Relaxed structures: Cd(0001) on TiAl-ended Ti3AlN(111) (antiperovskite structure)

The metal film is strained to fit the substrate, and the learned potential PET-MAD placed it. DFT then relaxed the substrate's upper half and the film's two nearest planes, with the rest of the film rigid.

The substrate's slab alone (16 Al, 16 N and 48 Ti atoms), relaxed in r2SCAN+rVV10:
80
Lattice="0 10.0544 0 -11.6098 0 0 0 0 29.7807" pbc="T T F"
N -8.711 1.68 5.5
N -2.906 1.68 5.5
N -5.808 6.707 5.5
N -0.003 6.707 5.5
Ti -10.191 0.824 6.322
Ti -7.23 0.824 6.323
Ti -4.386 0.824 6.322
Ti -1.425 0.824 6.323
Ti -8.71 3.389 6.321
Ti -2.905 3.389 6.321
Ti -10.133 5.852 6.323
Ti -7.288 5.851 6.322
Ti -4.327 5.852 6.323
Ti -1.483 5.851 6.322
Ti -5.807 8.417 6.321
Ti -0.002 8.417 6.321
Al -5.807 3.354 6.433
Al -0.002 3.354 6.433
Al -8.709 8.381 6.433
Al -2.904 8.381 6.433
N -5.807 0.002 7.55
N -0.002 0.002 7.55
N -8.709 5.029 7.55
N -2.904 5.029 7.55
Al -8.707 1.676 8.767
Ti -5.805 1.676 8.767
Al -2.902 1.676 8.767
Ti 0 1.676 8.767
Ti -10.159 4.189 8.767
Ti -7.256 4.189 8.767
Ti -4.354 4.189 8.767
Ti -1.451 4.189 8.767
Ti -8.707 6.703 8.767
Al -5.805 6.703 8.767
Ti -2.902 6.703 8.767
Al 0 6.703 8.767
Ti -10.159 9.216 8.767
Ti -7.256 9.216 8.767
Ti -4.354 9.216 8.767
Ti -1.451 9.216 8.767
N -11.608 3.35 9.954
N -5.806 3.353 9.955
N -8.707 8.376 9.956
N -2.903 8.381 9.954
Ti -8.711 0.006 11.117
Ti -10.168 2.513 11.146
Ti -7.243 2.51 11.143
Ti -4.346 2.513 11.123
Ti -1.452 2.513 11.13
Ti -5.806 5.021 11.14
Ti 0 5.02 11.136
Ti -4.351 7.526 11.125
Ti -1.46 7.526 11.129
Ti -10.162 7.552 11.138
Ti -7.258 7.556 11.148
Al -8.708 5.029 11.184
Al -2.903 5.024 11.185
Ti -2.905 10.036 11.154
Al -5.801 10.052 11.187
Al -0.005 10.05 11.181
N -8.702 1.679 12.325
N -2.899 1.668 12.326
N -5.808 6.701 12.329
N -0.002 6.699 12.324
Ti -10.148 0.796 13.423
Ti -7.272 0.791 13.428
Ti -4.372 0.88 13.448
Ti -1.44 0.864 13.446
Ti -8.712 3.354 13.432
Ti -2.908 3.351 13.435
Ti -10.16 5.867 13.443
Ti -7.255 5.866 13.445
Ti -4.346 5.876 13.439
Ti -5.758 8.376 13.442
Ti -1.438 5.872 13.459
Ti -0.026 8.365 13.451
Al 0.001 3.346 13.673
Al -5.808 3.355 13.677
Al -8.708 8.369 13.677
Al -2.895 8.387 13.672

The strained film alone (60 Cd atoms), relaxed in r2SCAN+rVV10:
60
Lattice="0 10.0544 0 -11.6098 0 0 0 0 29.7807" pbc="T T F"
Cd -0.959 0.373 15.81
Cd -9.451 1.038 15.812
Cd -6.386 1.71 15.833
Cd -3.268 2.376 15.812
Cd -0.188 3.065 15.838
Cd -8.717 3.722 15.798
Cd -5.599 4.382 15.816
Cd -2.53 5.063 15.813
Cd -11.011 5.737 15.813
Cd -7.923 6.402 15.832
Cd -4.832 7.07 15.809
Cd -1.719 7.731 15.822
Cd -10.237 8.416 15.817
Cd -7.129 9.08 15.826
Cd -4.035 9.744 15.835
Cd -10.45 9.922 18.548
Cd -7.343 0.53 18.564
Cd -4.247 1.204 18.559
Cd -1.15 1.875 18.567
Cd -9.661 2.542 18.561
Cd -6.577 3.215 18.57
Cd -3.481 3.887 18.563
Cd -0.383 4.559 18.572
Cd -8.894 5.222 18.552
Cd -5.802 5.896 18.561
Cd -2.707 6.568 18.561
Cd -11.222 7.239 18.563
Cd -8.134 7.908 18.567
Cd -5.028 8.576 18.562
Cd -1.93 9.248 18.563
Cd -1.538 0.529 21.327
Cd -10.051 1.199 21.327
Cd -6.955 1.869 21.327
Cd -3.86 2.54 21.327
Cd -0.764 3.21 21.327
Cd -9.277 3.88 21.327
Cd -6.181 4.55 21.327
Cd -3.086 5.221 21.327
Cd -11.599 5.891 21.327
Cd -8.503 6.561 21.327
Cd -5.408 7.232 21.327
Cd -2.312 7.902 21.327
Cd -10.825 8.572 21.327
Cd -7.729 9.242 21.327
Cd -4.634 9.913 21.327
Cd -6.44 0.305 24.113
Cd -3.344 0.975 24.113
Cd -0.248 1.646 24.113
Cd -8.762 2.316 24.113
Cd -5.666 2.986 24.113
Cd -2.57 3.657 24.113
Cd -11.083 4.327 24.113
Cd -7.988 4.997 24.113
Cd -4.892 5.668 24.113
Cd -1.796 6.338 24.113
Cd -10.309 7.008 24.113
Cd -7.214 7.678 24.113
Cd -4.118 8.349 24.113
Cd -1.022 9.019 24.113
Cd -9.535 9.689 24.113

The substrate's slab alone (16 Al, 16 N and 48 Ti atoms), relaxed in r2SCAN+rVV10:
80
Lattice="0 10.0544 0 -11.6098 0 0 0 0 29.7807" pbc="T T F"
N -8.711 1.68 5.5
N -2.906 1.68 5.5
N -5.808 6.707 5.5
N -0.003 6.707 5.5
Ti -10.191 0.824 6.322
Ti -7.23 0.824 6.323
Ti -4.386 0.824 6.322
Ti -1.425 0.824 6.323
Ti -8.71 3.389 6.321
Ti -2.905 3.389 6.321
Ti -10.133 5.852 6.323
Ti -7.288 5.851 6.322
Ti -4.327 5.852 6.323
Ti -1.483 5.851 6.322
Ti -5.807 8.417 6.321
Ti -0.002 8.417 6.321
Al -5.807 3.354 6.433
Al -0.002 3.354 6.433
Al -8.709 8.381 6.433
Al -2.904 8.381 6.433
N -5.807 0.002 7.55
N -0.002 0.002 7.55
N -8.709 5.029 7.55
N -2.904 5.029 7.55
Al -8.707 1.676 8.767
Ti -5.805 1.676 8.767
Al -2.902 1.676 8.767
Ti 0 1.676 8.767
Ti -10.159 4.189 8.767
Ti -7.256 4.189 8.767
Ti -4.354 4.189 8.767
Ti -1.451 4.189 8.767
Ti -8.707 6.703 8.767
Al -5.805 6.703 8.767
Ti -2.902 6.703 8.767
Al 0 6.703 8.767
Ti -10.159 9.216 8.767
Ti -7.256 9.216 8.767
Ti -4.354 9.216 8.767
Ti -1.451 9.216 8.767
N -5.805 3.351 9.952
N 0 3.351 9.952
N -8.707 8.379 9.952
N -2.902 8.379 9.952
Ti -10.164 2.518 11.135
Ti -7.252 2.518 11.135
Ti -4.359 2.518 11.135
Ti -1.448 2.518 11.135
Ti -5.806 5.023 11.134
Ti -0.001 5.023 11.134
Ti -10.155 7.545 11.135
Ti -7.261 7.545 11.135
Ti -4.35 7.545 11.135
Ti -1.457 7.545 11.135
Ti -8.708 10.05 11.134
Ti -2.903 10.05 11.134
Al -5.806 0.001 11.185
Al -0.001 0.001 11.185
Al -8.709 5.029 11.185
Al -2.904 5.029 11.185
N -8.709 1.677 12.323
N -2.904 1.677 12.323
N -5.806 6.704 12.323
N -0.002 6.704 12.323
Ti -10.163 0.841 13.438
Ti -7.259 0.841 13.44
Ti -4.358 0.841 13.438
Ti -1.454 0.841 13.44
Ti -8.711 3.357 13.435
Ti -2.906 3.357 13.435
Ti -10.162 5.869 13.44
Ti -7.26 5.869 13.438
Ti -4.357 5.869 13.44
Ti -1.455 5.869 13.438
Ti -5.808 8.384 13.435
Ti -0.003 8.384 13.435
Al -5.808 3.356 13.659
Al -0.003 3.356 13.659
Al -8.71 8.383 13.659
Al -2.905 8.383 13.659

The strained film alone (60 Cd atoms), relaxed in r2SCAN+rVV10:
60
Lattice="0 10.0544 0 -11.6098 0 0 0 0 29.7807" pbc="T T F"
Cd -1.458 0.4 15.87
Cd -9.972 1.07 15.87
Cd -6.876 1.741 15.87
Cd -3.78 2.411 15.87
Cd -0.684 3.081 15.87
Cd -9.198 3.752 15.87
Cd -6.102 4.422 15.87
Cd -3.006 5.092 15.87
Cd -11.52 5.763 15.87
Cd -8.424 6.433 15.87
Cd -5.328 7.103 15.87
Cd -2.232 7.773 15.87
Cd -10.746 8.444 15.87
Cd -7.65 9.114 15.87
Cd -4.554 9.784 15.87
Cd -6.841 0.272 18.642
Cd -3.745 0.942 18.642
Cd -0.649 1.613 18.642
Cd -9.163 2.283 18.642
Cd -6.067 2.953 18.642
Cd -2.971 3.624 18.642
Cd -11.485 4.294 18.642
Cd -8.389 4.964 18.642
Cd -5.293 5.635 18.642
Cd -2.197 6.305 18.642
Cd -10.711 6.975 18.642
Cd -7.615 7.646 18.642
Cd -4.519 8.316 18.642
Cd -1.423 8.986 18.642
Cd -9.937 9.656 18.642
Cd -1.584 0.419 21.384
Cd -10.097 1.089 21.384
Cd -7.001 1.759 21.384
Cd -3.905 2.43 21.384
Cd -0.81 3.1 21.384
Cd -9.323 3.77 21.384
Cd -6.227 4.441 21.384
Cd -3.131 5.111 21.384
Cd -0.036 5.781 21.384
Cd -8.549 6.451 21.384
Cd -5.453 7.122 21.384
Cd -2.357 7.792 21.384
Cd -10.871 8.462 21.384
Cd -7.775 9.133 21.384
Cd -4.679 9.803 21.384
Cd -6.485 0.195 24.17
Cd -3.39 0.866 24.17
Cd -0.294 1.536 24.17
Cd -8.807 2.206 24.17
Cd -5.711 2.877 24.17
Cd -2.616 3.547 24.17
Cd -11.129 4.217 24.17
Cd -8.033 4.887 24.17
Cd -4.937 5.558 24.17
Cd -1.842 6.228 24.17
Cd -10.355 6.898 24.17
Cd -7.259 7.569 24.17
Cd -4.164 8.239 24.17
Cd -1.068 8.909 24.17
Cd -9.581 9.579 24.17
